Relaxed point defects in Tl4Zr2Si3O12 (R-3c)

Each is one defect in a periodic cell, named by the atoms that it adds and removes. Nearby atoms may have rearranged, and its site needn't be the most stable one. Unless it was free, the lattice is the bulk crystal's, which may come from another functional.

One interstitial Si atom (O48Si13Tl16Zr8, charge +4), relaxed in r2SCAN:
85
Lattice="-9.4988 0 0 -4.7494 -8.2262 0 -4.7494 -2.7421 15.7082" pbc="T T T"
Tl -14.217 -8.22 0.259
Zr -4.743 -2.714 0.315
O -8.432 -6.969 0.68
O -11.318 -5.72 0.672
O -8.773 -3.847 0.724
O -3.804 -4.197 1.67
O -6.469 -2.821 1.667
O -3.956 -1.21 1.699
Tl -6.212 -5.484 1.896
Tl -11.131 -2.646 1.943
Si -8.074 -7.939 1.961
Si -12.321 -5.488 1.954
Si -8.074 -3.035 1.977
Tl -11.131 -8.325 2.068
O -6.461 -8.145 2.22
O -8.704 -1.538 2.249
O -13.306 -6.771 2.269
O -8.731 -7.136 3.239
O -11.271 -5.276 3.208
O -8.378 -4.011 3.265
Zr -14.274 -8.227 3.613
Tl -4.747 -2.762 3.668
Zr -9.476 -5.478 4.218
O -12.479 -8.391 4.613
O -5.549 -6.607 4.601
O -10.575 -1.489 4.561
Tl -12.612 -5.366 5.503
Tl -8.041 -8.229 5.621
O -10.465 -6.884 5.573
O -7.819 -5.607 5.634
O -10.232 -3.947 5.602
Tl -7.86 -2.844 5.625
Si -11.476 -8.139 5.885
Si -6.218 -5.856 5.893
Si -10.826 -2.44 5.869
O -5.565 -4.364 6.172
O -2.936 -2.65 6.202
O -5.747 -1.211 6.19
Zr -4.759 -2.744 7.022
O -12.476 -7.89 7.146
O -10.111 -1.624 7.09
O -5.891 -6.835 7.152
Tl -9.514 -5.553 7.751
Zr -14.236 -8.189 8.111
O -9.144 -9.574 8.74
O -13.218 -3.775 8.726
O -6.144 -3.159 8.725
O -13.072 -9.748 9.334
O -16.128 -8.507 9.374
O -13.534 -6.465 9.356
Tl -10.644 -2.764 9.622
Si -8.173 -8.672 9.82
Si -12.91 -5.051 9.813
Si -7.408 -2.768 9.794
Si -4.748 -2.757 9.813
Tl -11.322 -7.883 9.945
Tl -6.524 -5.892 10.001
O -8.326 -4.019 10.243
O -8.804 -7.255 10.266
O -11.372 -5.221 10.269
O -8.463 -9.958 10.9
O -13.862 -4.15 10.902
O -6.15 -2.384 10.888
Zr -9.522 -5.454 11.519
Tl -14.239 -8.253 11.892
O -10.658 -6.823 12.51
O -7.773 -5.77 12.53
O -10.122 -3.786 12.483
Zr -4.743 -2.731 12.606
O -10.322 -9.325 13.429
O -5.734 -4.264 13.433
O -12.434 -2.838 13.452
Si -10.817 -3.02 13.742
Si -10.958 -7.832 13.755
Si -6.721 -5.553 13.761
O -14.979 -9.737 14.005
Tl -7.86 -8.323 14.05
O -12.554 -8.083 14.047
O -15.213 -6.819 14.04
Tl -7.845 -2.628 14.012
Tl -12.794 -5.464 14.124
O -10.25 -7.101 15.039
O -10.51 -3.978 15.034
O -7.683 -5.294 15.06
Zr -14.25 -8.237 15.42

One interstitial Si atom (O48Si13Tl16Zr8, charge +5, atomic moments summing to 0.9 μB), loosely relaxed in r2SCAN:
85
Lattice="-9.4988 0 0 -4.7494 -8.2262 0 -4.7494 -2.7421 15.7082" pbc="T T T"
Tl -14.207 -8.228 0.276
Zr -4.746 -2.712 0.311
O -8.426 -6.959 0.686
O -11.318 -5.737 0.674
O -8.786 -3.839 0.724
O -3.805 -4.201 1.654
O -6.472 -2.828 1.655
O -3.955 -1.207 1.688
Tl -6.201 -5.488 1.872
Tl -11.136 -2.638 1.938
Si -8.073 -7.937 1.962
Si -12.32 -5.488 1.953
Si -8.074 -3.036 1.977
Tl -11.131 -8.332 2.1
O -6.461 -8.14 2.228
O -13.301 -6.771 2.282
O -8.701 -1.542 2.266
O -8.737 -7.141 3.241
O -11.269 -5.264 3.203
O -8.363 -4.023 3.259
Zr -14.276 -8.225 3.615
Tl -4.739 -2.76 3.652
Zr -9.477 -5.477 4.201
O -5.556 -6.613 4.612
O -10.572 -1.484 4.575
O -12.502 -8.371 4.663
Tl -12.613 -5.352 5.468
Tl -8.049 -8.235 5.588
O -10.468 -6.87 5.59
O -7.825 -5.609 5.64
O -10.22 -3.944 5.608
Tl -7.844 -2.836 5.571
Si -11.474 -8.125 5.913
Si -6.224 -5.848 5.89
Si -10.817 -2.442 5.874
O -5.57 -4.36 6.17
O -2.922 -2.645 6.228
O -5.75 -1.203 6.21
Zr -4.76 -2.746 7.008
O -10.088 -1.628 7.102
O -12.447 -7.876 7.207
O -5.884 -6.809 7.17
Tl -9.481 -5.513 7.683
Zr -14.26 -8.179 8.085
O -9.178 -9.591 8.736
O -13.204 -3.788 8.735
O -6.133 -3.188 8.748
O -12.985 -9.668 9.42
O -16.148 -8.524 9.356
O -13.522 -6.506 9.43
Tl -10.608 -2.77 9.578
Si -8.188 -8.707 9.794
Si -12.914 -5.054 9.826
Si -7.367 -2.755 9.827
Si -4.736 -2.773 9.816
Tl -11.326 -7.822 9.9
Tl -6.547 -5.923 10.022
O -8.893 -7.291 10.186
O -11.36 -5.25 10.238
O -8.292 -4 10.268
O -8.435 -9.985 10.883
O -13.877 -4.167 10.904
O -6.115 -2.335 10.893
Zr -9.526 -5.42 11.545
Tl -14.28 -8.29 11.957
O -10.692 -6.871 12.419
O -7.779 -5.793 12.508
O -10.143 -3.784 12.479
Zr -4.742 -2.733 12.625
O -10.329 -9.327 13.418
O -5.747 -4.274 13.409
O -12.434 -2.833 13.456
Si -10.975 -7.833 13.717
Si -6.726 -5.565 13.75
Si -10.822 -3.012 13.754
O -14.975 -9.735 14.006
O -12.567 -8.078 14.028
O -15.221 -6.832 14.027
Tl -7.877 -8.33 14.097
Tl -7.832 -2.629 14.065
Tl -12.807 -5.462 14.155
O -10.259 -7.063 14.971
O -7.692 -5.302 15.04
O -10.506 -3.973 15.033
Zr -14.253 -8.235 15.436

One interstitial Tl atom (O48Si12Tl17Zr8, charge +3), loosely relaxed in r2SCAN:
85
Lattice="-9.4988 0 0 -4.7494 -8.2262 0 -4.7494 -2.7421 15.7082" pbc="T T T"
Tl -4.749 -8.209 0.017
Zr -4.741 -2.717 0.329
O -8.486 -6.941 0.717
O -11.326 -5.706 0.666
O -8.799 -3.838 0.734
O -3.8 -4.176 1.666
O -6.493 -2.823 1.657
O -3.987 -1.207 1.72
Tl -6.22 -5.492 1.764
Si -12.317 -5.463 1.949
Tl -11.15 -2.59 1.889
Tl -11.166 -8.35 1.956
Si -8.104 -7.938 1.957
Si -8.093 -3.037 1.988
O -6.496 -8.102 2.243
O -13.303 -6.739 2.282
O -8.725 -1.553 2.307
O -11.27 -5.26 3.207
O -8.783 -7.184 3.276
O -8.367 -4.042 3.266
Zr -14.234 -8.153 3.553
Tl -4.873 -2.943 3.823
Zr -9.525 -5.404 4.242
O -12.486 -8.435 4.615
O -5.463 -6.558 4.648
O -10.742 -1.305 4.57
Tl -8.123 -8.355 5.272
O -10.312 -3.813 5.477
O -10.499 -6.898 5.578
O -7.789 -5.643 5.595
Tl -12.637 -5.333 5.742
Si -10.94 -2.327 5.823
Si -11.476 -8.205 5.884
Si -6.176 -5.827 5.932
Tl -7.786 -2.871 5.876
O -3.039 -2.507 6.175
O -5.689 -1.236 6.18
O -5.557 -4.346 6.298
O -10.165 -1.66 7.11
O -12.482 -7.995 7.166
O -5.954 -6.865 7.189
Zr -4.757 -2.724 7.539
Tl -8.904 -6.771 7.623
Tl -10.163 -4.112 8.125
Zr -14.25 -8.214 8.192
O -13.049 -4.071 8.549
O -8.855 -9.265 8.603
O -6.523 -2.948 8.572
O -13.453 -6.592 9.434
O -13.329 -9.715 9.544
O -15.975 -8.442 9.557
Si -12.836 -5.112 9.807
Si -7.541 -2.743 9.847
Si -8.078 -8.611 9.893
Tl -11.233 -8.079 9.906
Tl -6.378 -5.613 9.987
O -8.517 -4.05 10.144
O -11.226 -5.291 10.152
O -8.702 -7.127 10.253
Tl -10.888 -2.57 10.501
O -8.288 -9.641 11.142
O -13.56 -4.384 11.087
O -6.54 -2.515 11.124
Zr -9.482 -5.535 11.483
Tl -14.142 -7.99 11.923
Zr -4.784 -2.789 12.18
O -10.64 -6.889 12.474
O -7.736 -5.683 12.519
O -10.207 -3.747 12.462
O -10.289 -9.382 13.42
O -5.711 -4.199 13.456
O -12.505 -2.835 13.47
Si -10.918 -7.897 13.749
Tl -7.864 -8.348 13.846
Si -6.697 -5.477 13.782
Si -10.902 -2.998 13.778
Tl -7.84 -2.585 13.801
O -15.022 -9.727 14.012
Tl -12.794 -5.441 13.987
O -12.52 -8.11 14.075
O -15.212 -6.762 14.066
O -10.213 -7.103 15.006
O -10.53 -3.994 15.02
O -7.693 -5.237 15.061
Zr -14.272 -8.22 15.411

One interstitial Tl atom (O48Si12Tl17Zr8, charge +1), loosely relaxed in r2SCAN:
85
Lattice="-9.4988 0 0 -4.7494 -8.2262 0 -4.7494 -2.7421 15.7082" pbc="T T T"
Tl -0.097 -0.087 0.011
Zr -4.765 -2.623 0.371
O -8.422 -6.912 0.688
O -8.772 -3.787 0.696
O -11.228 -5.641 0.785
O -3.782 -4.146 1.663
O -6.491 -2.779 1.685
O -3.974 -1.145 1.7
Tl -6.185 -5.423 1.935
Tl -11.181 -8.287 1.957
Si -8.094 -7.878 1.971
Si -12.315 -5.431 2.013
Si -8.098 -2.995 1.965
Tl -11.159 -2.598 1.962
O -6.486 -8.09 2.236
O -13.313 -6.718 2.239
O -8.744 -1.504 2.214
O -8.776 -7.091 3.24
O -8.439 -3.97 3.247
O -11.329 -5.216 3.303
Zr -14.277 -8.184 3.557
Tl -4.767 -2.69 3.9
Zr -9.499 -5.446 4.237
O -12.408 -8.433 4.441
O -5.5 -6.548 4.577
O -10.582 -1.422 4.572
O -10.476 -6.899 5.565
O -7.793 -5.54 5.575
O -10.291 -3.899 5.583
Si -11.473 -8.192 5.758
Si -6.183 -5.755 5.841
Tl -12.606 -5.329 5.795
Tl -7.856 -2.795 5.796
Si -10.927 -2.403 5.845
Tl -8.097 -8.193 5.898
O -5.557 -4.262 6.122
O -3.036 -2.611 6.129
O -5.753 -1.231 6.178
O -12.609 -7.981 6.944
O -5.87 -6.721 7.127
O -10.247 -1.638 7.126
Zr -4.75 -2.777 7.449
Tl -9.399 -5.201 7.773
Zr -14.327 -8.2 8.102
O -8.87 -9.33 8.502
O -13.144 -4.147 8.502
O -6.517 -2.993 8.502
Tl -11 -7.852 8.884
O -16.076 -8.317 9.332
O -13.21 -9.615 9.369
O -13.503 -6.617 9.45
Si -8.157 -8.538 9.741
Tl -6.436 -5.582 9.662
Si -12.867 -5.127 9.795
Tl -10.885 -2.727 9.788
Si -7.509 -2.679 9.77
O -8.768 -7.062 10.128
O -11.272 -5.362 10.152
O -8.498 -3.937 10.173
O -8.356 -9.525 11.04
O -13.585 -4.339 11.049
O -6.499 -2.337 11.024
Zr -9.501 -5.46 11.446
Tl -12.635 -8.148 11.454
Tl -15.615 -8.143 11.984
Zr -4.734 -2.675 12.094
O -7.723 -5.755 12.482
O -10.196 -3.793 12.47
O -10.571 -6.822 12.572
O -10.263 -9.318 13.429
O -5.749 -4.159 13.388
O -12.508 -2.792 13.408
Si -10.906 -3.012 13.731
Tl -7.852 -2.551 13.725
Si -10.856 -7.839 13.838
Tl -12.87 -5.421 13.765
Si -6.733 -5.43 13.754
O -15.029 -9.743 14.06
O -15.267 -6.715 14.138
O -12.453 -8.051 14.179
Tl -7.963 -8.39 14.421
O -7.753 -5.155 15.012
O -10.609 -3.997 15.016
O -10.171 -7.086 15.112
Zr -14.194 -8.183 15.411

One interstitial Tl atom (O48Si12Tl17Zr8, charge +2, atomic moments summing to 0.9 μB), loosely relaxed in r2SCAN:
85
Lattice="-9.4988 0 0 -4.7494 -8.2262 0 -4.7494 -2.7421 15.7082" pbc="T T T"
Tl -4.751 -8.21 0.016
Zr -4.746 -2.714 0.347
O -8.438 -6.964 0.633
O -11.316 -5.703 0.669
O -8.788 -3.841 0.718
O -3.803 -4.176 1.667
O -6.487 -2.827 1.671
O -3.98 -1.191 1.717
Tl -6.216 -5.483 1.81
Si -8.097 -7.916 1.918
Si -12.316 -5.463 1.948
Tl -11.152 -2.591 1.922
Tl -11.155 -8.345 1.995
Si -8.092 -3.035 1.975
O -6.496 -8.099 2.243
O -13.301 -6.743 2.264
O -8.72 -1.543 2.267
O -8.797 -7.092 3.175
O -11.288 -5.247 3.212
O -8.379 -4.015 3.262
Zr -14.222 -8.167 3.55
Tl -4.874 -2.907 3.858
Zr -9.523 -5.403 4.226
O -10.671 -1.351 4.539
O -12.483 -8.453 4.622
O -5.454 -6.57 4.636
Tl -8.117 -8.367 5.181
O -10.307 -3.825 5.453
O -10.487 -6.913 5.554
O -7.78 -5.633 5.568
Tl -12.614 -5.337 5.768
Si -10.933 -2.343 5.807
Si -11.474 -8.202 5.894
Si -6.17 -5.819 5.91
Tl -7.803 -2.874 5.908
O -3.024 -2.558 6.179
O -5.708 -1.235 6.232
O -5.544 -4.337 6.263
O -10.188 -1.628 7.089
O -12.491 -7.961 7.164
O -5.952 -6.846 7.175
Zr -4.742 -2.72 7.537
Tl -8.868 -6.758 7.642
Tl -10.185 -4.141 8.105
Zr -14.269 -8.218 8.194
O -8.83 -9.297 8.626
O -13.056 -4.088 8.563
O -6.518 -2.981 8.572
O -13.308 -9.711 9.493
O -13.466 -6.601 9.469
O -15.991 -8.388 9.55
Si -12.843 -5.119 9.829
Si -7.542 -2.741 9.837
Si -8.085 -8.595 9.914
Tl -11.215 -8.071 9.859
Tl -6.402 -5.608 9.957
O -11.235 -5.301 10.177
O -8.529 -4.031 10.175
O -8.708 -7.114 10.277
Tl -10.89 -2.56 10.588
O -13.568 -4.373 11.099
O -6.539 -2.491 11.114
O -8.356 -9.592 11.177
Zr -9.485 -5.535 11.506
Tl -14.137 -8.02 11.882
Zr -4.795 -2.772 12.183
O -10.631 -6.92 12.476
O -7.717 -5.696 12.516
O -10.199 -3.851 12.571
O -10.293 -9.394 13.465
O -5.714 -4.194 13.474
O -12.508 -2.838 13.477
Tl -7.861 -8.346 13.808
Si -10.92 -7.902 13.761
Si -6.697 -5.476 13.785
Si -10.911 -3.023 13.819
Tl -7.852 -2.592 13.759
Tl -12.799 -5.451 13.935
O -15.029 -9.746 14.017
O -12.526 -8.109 14.063
O -15.209 -6.762 14.068
O -10.224 -7.098 15.019
O -7.702 -5.239 15.06
O -10.579 -3.971 15.109
Zr -14.267 -8.224 15.392

O in place of one Zr atom (O49Si12Tl16Zr7, charge +2), loosely relaxed in r2SCAN:
84
Lattice="-9.4988 0 0 -4.7494 -8.2262 0 -4.7494 -2.7421 15.7082" pbc="T T T"
Zr -4.805 -2.689 0.266
O -11.311 -5.559 0.458
O -8.677 -6.944 0.615
O -8.801 -4.064 0.747
O -6.485 -2.935 1.574
O -2.28 -0.407 1.746
Si -8.518 -7.95 1.844
O -3.447 -3.825 1.768
O -4.904 -0.925 1.836
Si -11.98 -5.18 1.858
Si -8.02 -3.309 1.925
Tl -5.94 -6.023 2.027
O -8.821 -1.857 2.144
Tl -11.813 -8.507 2.373
O -12.741 -6.528 2.44
Tl -11.037 -2.316 2.367
O -10.825 -4.676 2.942
O -8.721 -7.104 3.253
O -8.039 -4.167 3.321
Tl -5.038 -2.97 3.903
Zr -9.374 -5.328 4.315
O -7.03 -0.795 4.438
O -2.022 -1.887 4.451
O -5.979 -7.656 4.568
O -5.667 -6.248 4.641
Tl -7.991 -8.255 5.186
O -10.489 -6.801 5.327
O -10.163 -3.883 5.581
Si -11.142 -8.244 5.73
Tl -12.689 -5.457 5.786
O -7.87 -5.767 5.87
Si -11.018 -2.519 5.889
O -9.793 -9.179 6.116
Si -6.251 -5.687 6.132
Tl -7.846 -2.679 6.108
O -5.611 -4.221 6.294
O -12.422 -2.851 6.599
O -10.17 -1.473 6.818
O -12.266 -8.131 6.922
O -5.713 -6.728 7.236
Zr -4.65 -2.756 7.681
Tl -9.613 -5.876 7.977
Zr -14.122 -8.225 8.099
O -6.524 -2.945 8.514
O -8.804 -9.29 8.624
O -13.263 -4.24 8.706
O -13.257 -9.713 9.413
O -15.892 -8.41 9.443
Tl -10.868 -2.856 9.399
O -13.372 -6.757 9.465
Si -7.99 -8.58 9.848
Si -7.532 -2.773 9.783
Si -12.835 -5.259 9.912
Tl -6.376 -5.658 9.981
Tl -11.095 -8.16 10.135
O -8.51 -4.066 10.063
O -8.607 -7.096 10.232
O -11.224 -5.412 10.181
O -8.262 -9.638 11.089
O -6.493 -2.584 11.06
O -13.532 -4.557 11.231
Zr -9.482 -5.411 11.492
Tl -14.267 -8.279 11.65
Zr -4.683 -2.783 12.091
O -10.279 -3.757 12.357
O -10.495 -6.877 12.543
O -7.722 -5.487 12.559
O -10.197 -9.402 13.454
Tl -7.779 -8.244 13.472
O -12.55 -2.847 13.488
Tl -7.853 -2.54 13.531
O -5.68 -4.055 13.583
Si -10.924 -3.021 13.67
Si -10.821 -7.908 13.786
Tl -12.8 -5.504 13.795
Si -6.689 -5.347 13.838
O -15.07 -9.749 13.91
O -12.429 -8.113 14.038
O -15.199 -6.644 14.013
O -10.54 -4.03 14.912
O -10.104 -7.163 15.081
O -7.685 -5.124 15.129
Zr -14.268 -8.223 15.204
Tl -18.929 -10.933 15.547

O in place of one Zr atom (O49Si12Tl16Zr7, charge -2), loosely relaxed in r2SCAN:
84
Lattice="-9.4988 0 0 -4.7494 -8.2262 0 -4.7494 -2.7421 15.7082" pbc="T T T"
Tl -0.297 -0.114 0.097
Zr -4.844 -2.806 0.344
O -8.599 -7.089 0.41
O -8.478 -4.073 0.572
O -11.009 -5.407 0.745
O -3.71 -4.143 1.61
Si -8.606 -7.888 1.81
O -6.286 -3.199 1.823
O -8.384 -1.703 1.81
O -4.824 -1.009 1.769
O -12.847 -6.782 1.923
Si -12.109 -5.309 1.922
Si -7.905 -3.284 1.861
Tl -5.974 -6.056 2.104
O -7.137 -8.356 2.214
Tl -10.907 -2.357 2.199
Tl -11.608 -8.477 2.339
O -9.281 -6.92 2.957
O -8.461 -4.033 3.211
O -11.373 -5.05 3.366
Tl -4.578 -2.946 3.96
O -5.489 -7.202 4.221
Zr -9.582 -5.402 4.271
O -11.716 -8.826 4.438
O -10.749 -1.953 4.545
O -5.219 -5.784 4.627
Tl -7.591 -8.339 4.876
O -10.395 -6.852 5.644
O -7.746 -5.598 5.552
Tl -7.861 -2.69 5.687
Si -11.2 -8.251 5.867
O -10.211 -4.093 5.924
Si -6.174 -5.598 5.977
Si -10.918 -2.596 5.992
Tl -12.591 -5.419 6.237
O -5.64 -4.144 6.44
O -2.971 -2.726 6.472
O -5.508 -1.168 6.506
O -12.503 -8.084 6.907
O -5.798 -6.756 7.072
O -10.159 -1.624 7.111
Tl -9.196 -5.743 7.698
Zr -4.715 -2.655 7.651
Zr -14.233 -8.211 8.079
O -6.569 -2.911 8.616
O -13.222 -4.186 8.686
O -8.736 -9.361 8.809
O -13.256 -9.575 9.536
O -15.919 -8.307 9.513
Tl -11.049 -8.013 9.465
O -13.461 -6.681 9.509
Tl -10.9 -2.807 9.55
Tl -6.429 -5.534 9.761
Si -12.86 -5.192 9.904
Si -7.54 -2.644 9.882
Si -7.984 -8.545 9.993
O -11.246 -5.377 10.147
O -8.636 -7.073 10.296
O -8.519 -3.913 10.267
O -6.471 -2.375 11.112
O -13.559 -4.456 11.204
O -8.176 -9.526 11.3
Zr -9.53 -5.466 11.465
Tl -14.317 -8.194 11.653
Zr -4.71 -2.711 12.177
O -10.592 -6.959 12.391
O -7.785 -5.635 12.548
O -10.365 -3.882 12.498
O -10.246 -9.404 13.454
O -5.775 -4.125 13.479
Tl -7.956 -2.595 13.463
O -12.623 -2.879 13.582
Si -10.913 -7.921 13.668
Tl -12.85 -5.503 13.735
Si -6.763 -5.409 13.812
Si -11.002 -3.09 13.791
O -12.515 -8.173 13.873
O -15.143 -9.806 13.987
Tl -7.859 -8.362 13.974
O -15.264 -6.691 14.046
O -10.28 -7.1 14.947
O -7.776 -5.144 15.083
O -10.699 -4.087 15.052
Zr -14.203 -8.229 15.232

O in place of one Zr atom (O49Si12Tl16Zr7, charge -4), loosely relaxed in r2SCAN:
84
Lattice="-9.4988 0 0 -4.7494 -8.2262 0 -4.7494 -2.7421 15.7082" pbc="T T T"
Zr -4.745 -2.75 0.345
O -8.546 -3.968 0.429
Tl -9.649 -0.294 0.373
O -8.574 -7.018 0.567
O -11.057 -5.395 0.724
O -4.221 -1.215 1.607
Tl -6.02 -5.803 1.715
O -3.711 -4.066 1.652
O -6.397 -3.097 1.72
O -13.158 -6.649 1.751
Si -8.019 -3.308 1.81
Si -8.335 -7.966 1.868
Si -12.215 -5.351 1.877
O -8.703 -1.874 2.086
O -6.788 -8.2 2.229
Tl -11.559 -8.42 2.319
Tl -11.045 -2.352 2.662
O -8.509 -4.311 3.032
O -9.046 -7.171 3.135
O -11.372 -5.326 3.305
Tl -4.764 -2.759 3.832
O -5.739 -5.114 4.145
Zr -9.536 -5.563 4.256
O -5.472 -6.548 4.629
O -12.108 -8.44 4.656
O -10.416 -1.648 4.886
Tl -7.936 -2.532 5.077
Tl -7.699 -8.392 5.157
O -7.846 -5.688 5.641
Tl -12.697 -5.461 5.664
O -10.36 -6.875 5.815
O -10.253 -4.094 5.783
Si -6.222 -5.697 5.884
Si -11.3 -8.212 6.009
Si -10.843 -2.588 6.119
O -2.957 -2.7 6.373
O -5.62 -1.257 6.426
O -5.641 -4.351 6.597
O -5.869 -6.917 7.052
O -12.46 -8.007 7.195
O -10.122 -1.846 7.412
Zr -4.733 -2.73 7.581
Tl -9.356 -5.477 7.699
Zr -14.264 -8.249 8.158
O -13.108 -4.197 8.594
O -8.703 -9.358 8.669
O -6.489 -2.836 8.715
Tl -6.444 -5.528 9.423
O -13.514 -6.663 9.54
O -13.262 -9.594 9.644
O -15.934 -8.319 9.565
Tl -11.081 -8.06 9.564
Si -8.032 -8.553 9.909
Si -12.851 -5.182 9.854
Tl -10.916 -2.782 9.86
Si -7.531 -2.652 9.95
O -8.658 -7.059 10.165
O -11.254 -5.414 10.165
O -8.49 -3.955 10.244
O -13.569 -4.396 11.109
O -8.324 -9.499 11.218
O -6.54 -2.409 11.235
Zr -9.467 -5.525 11.42
Tl -14.306 -8.165 11.707
Zr -4.717 -2.731 12.19
O -10.55 -7.005 12.366
O -7.725 -5.749 12.459
O -10.234 -3.901 12.471
O -5.719 -4.238 13.393
O -10.22 -9.429 13.476
O -12.523 -2.898 13.465
Si -10.88 -7.939 13.668
Tl -12.806 -5.525 13.682
Si -6.703 -5.517 13.716
Si -10.917 -3.112 13.738
Tl -7.821 -2.657 13.736
O -12.484 -8.202 13.89
O -15.057 -9.832 13.968
O -15.219 -6.807 13.952
Tl -7.889 -8.453 14.169
O -10.234 -7.097 14.912
O -7.696 -5.283 14.996
O -10.621 -4.092 15.003
Zr -14.209 -8.266 15.249

O in place of one Zr atom (O49Si12Tl16Zr7, charge +1, atomic moments summing to 0.8 μB), loosely relaxed in r2SCAN:
84
Lattice="-9.4988 0 0 -4.7494 -8.2262 0 -4.7494 -2.7421 15.7082" pbc="T T T"
Zr -4.776 -2.62 0.286
O -11.346 -5.571 0.473
O -8.738 -7.01 0.618
O -8.768 -4.145 0.764
O -6.514 -2.911 1.548
O -6.832 -8.423 1.766
Si -8.414 -7.983 1.846
O -3.299 -3.671 1.77
O -4.54 -1.127 1.825
Si -11.985 -5.122 1.871
Si -8.041 -3.314 1.926
Tl -5.949 -5.892 2.02
O -8.937 -1.931 2.133
Tl -11.912 -8.377 2.302
Tl -11.09 -2.228 2.339
O -12.956 -6.269 2.494
O -10.794 -4.787 2.967
O -8.716 -7.155 3.262
O -8.013 -4.161 3.336
Tl -5.14 -2.843 3.832
Zr -9.345 -5.351 4.29
O -11.825 -8.958 4.447
O -2.078 -1.933 4.466
O -6.018 -7.729 4.674
O -5.728 -6.32 4.672
Tl -8.042 -8.303 5.231
Tl -12.744 -5.4 5.201
O -10.478 -6.801 5.383
O -10.132 -3.89 5.569
Si -11.175 -8.233 5.752
O -7.876 -5.754 5.913
Si -11.019 -2.552 5.889
O -9.85 -9.208 6.146
Tl -7.843 -2.689 6.061
Si -6.256 -5.707 6.168
O -5.577 -4.259 6.302
O -12.397 -2.92 6.634
O -10.158 -1.499 6.81
O -12.299 -8.094 6.946
O -5.741 -6.748 7.279
Zr -4.639 -2.81 7.673
Tl -9.708 -5.837 7.913
Zr -14.106 -8.23 8.087
O -6.538 -2.956 8.489
O -8.789 -9.323 8.617
O -13.304 -4.231 8.799
Tl -10.865 -2.868 9.336
O -13.248 -9.717 9.414
O -15.887 -8.443 9.467
O -13.374 -6.774 9.484
Si -7.99 -8.604 9.845
Si -7.526 -2.784 9.772
Tl -6.39 -5.681 9.953
Si -12.845 -5.281 9.963
O -8.509 -4.072 10.062
Tl -11.074 -8.171 10.154
O -8.612 -7.12 10.226
O -11.229 -5.42 10.197
O -6.475 -2.604 11.04
O -8.27 -9.664 11.084
O -13.531 -4.622 11.306
Zr -9.481 -5.421 11.479
Tl -14.249 -8.271 11.66
Zr -4.676 -2.81 12.108
O -10.255 -3.761 12.351
O -7.708 -5.503 12.538
O -10.499 -6.865 12.559
O -10.197 -9.392 13.434
Tl -7.783 -8.249 13.458
O -12.532 -2.856 13.468
Tl -7.837 -2.535 13.538
O -5.674 -4.063 13.571
Si -10.909 -3.019 13.654
Si -10.81 -7.897 13.808
Si -6.679 -5.354 13.821
O -15.07 -9.74 13.885
O -15.197 -6.655 14.02
Tl -12.801 -5.491 13.957
O -12.419 -8.11 14.063
O -10.505 -3.995 14.909
O -10.066 -7.169 15.095
O -7.674 -5.097 15.098
Zr -14.284 -8.26 15.229
Tl -9.418 -10.854 15.591

O in place of one Zr atom (O49Si12Tl16Zr7, charge -1, atomic moments summing to 0.8 μB), loosely relaxed in r2SCAN:
84
Lattice="-9.4988 0 0 -4.7494 -8.2262 0 -4.7494 -2.7421 15.7082" pbc="T T T"
Tl -0.163 -0.14 0.029
Zr -4.852 -2.807 0.328
O -8.588 -7.07 0.46
O -8.479 -4.066 0.581
O -11.009 -5.398 0.75
O -3.712 -4.14 1.629
Si -8.641 -7.896 1.837
O -6.271 -3.254 1.833
O -8.359 -1.717 1.843
O -4.858 -1.013 1.758
O -12.851 -6.775 1.932
Tl -5.957 -6.005 1.941
Si -12.107 -5.308 1.926
Si -7.893 -3.298 1.877
Tl -10.906 -2.383 2.073
O -7.181 -8.379 2.29
Tl -11.626 -8.467 2.413
O -9.29 -6.972 3.035
O -8.456 -4.056 3.223
O -11.362 -5.046 3.365
Tl -4.574 -2.927 3.949
O -5.373 -7.262 4.253
Zr -9.59 -5.39 4.306
O -11.804 -8.759 4.504
O -10.907 -1.91 4.519
O -5.329 -5.838 4.569
Tl -7.373 -8.24 4.681
O -7.766 -5.65 5.595
O -10.364 -6.838 5.684
Tl -7.847 -2.665 5.757
Si -11.188 -8.224 5.912
O -10.229 -4.027 5.865
Si -6.19 -5.587 6
Si -10.961 -2.555 5.998
Tl -12.613 -5.416 6.155
O -5.643 -4.119 6.358
O -3 -2.696 6.475
O -5.477 -1.171 6.465
O -12.455 -8.051 6.988
O -5.764 -6.729 7.076
O -10.17 -1.571 7.063
Zr -4.721 -2.652 7.655
Tl -9.238 -5.687 7.777
Zr -14.224 -8.191 8.107
O -13.214 -4.223 8.627
O -6.584 -2.944 8.587
O -8.751 -9.368 8.815
O -13.271 -9.605 9.513
O -15.924 -8.301 9.507
O -13.461 -6.69 9.526
Tl -11.066 -8.04 9.58
Tl -10.913 -2.8 9.575
Tl -6.414 -5.549 9.913
Si -12.853 -5.194 9.875
Si -7.55 -2.671 9.859
Si -7.989 -8.537 9.986
O -11.241 -5.383 10.135
O -8.53 -3.936 10.249
O -8.641 -7.062 10.282
O -6.479 -2.403 11.091
O -13.537 -4.42 11.162
O -8.179 -9.51 11.301
Zr -9.54 -5.461 11.473
Tl -14.317 -8.254 11.669
Zr -4.712 -2.709 12.156
O -10.585 -6.958 12.412
O -10.371 -3.86 12.476
O -7.79 -5.633 12.557
O -10.249 -9.418 13.447
O -5.768 -4.133 13.47
Tl -7.948 -2.602 13.479
O -12.629 -2.886 13.586
Si -10.909 -7.935 13.68
Tl -12.846 -5.525 13.66
Si -6.759 -5.412 13.815
Si -11.004 -3.094 13.786
Tl -7.852 -8.357 13.934
O -12.511 -8.185 13.889
O -15.14 -9.818 14.017
O -15.259 -6.696 14.048
O -10.271 -7.137 14.972
O -10.698 -4.123 15.024
O -7.766 -5.151 15.097
Zr -14.203 -8.224 15.237
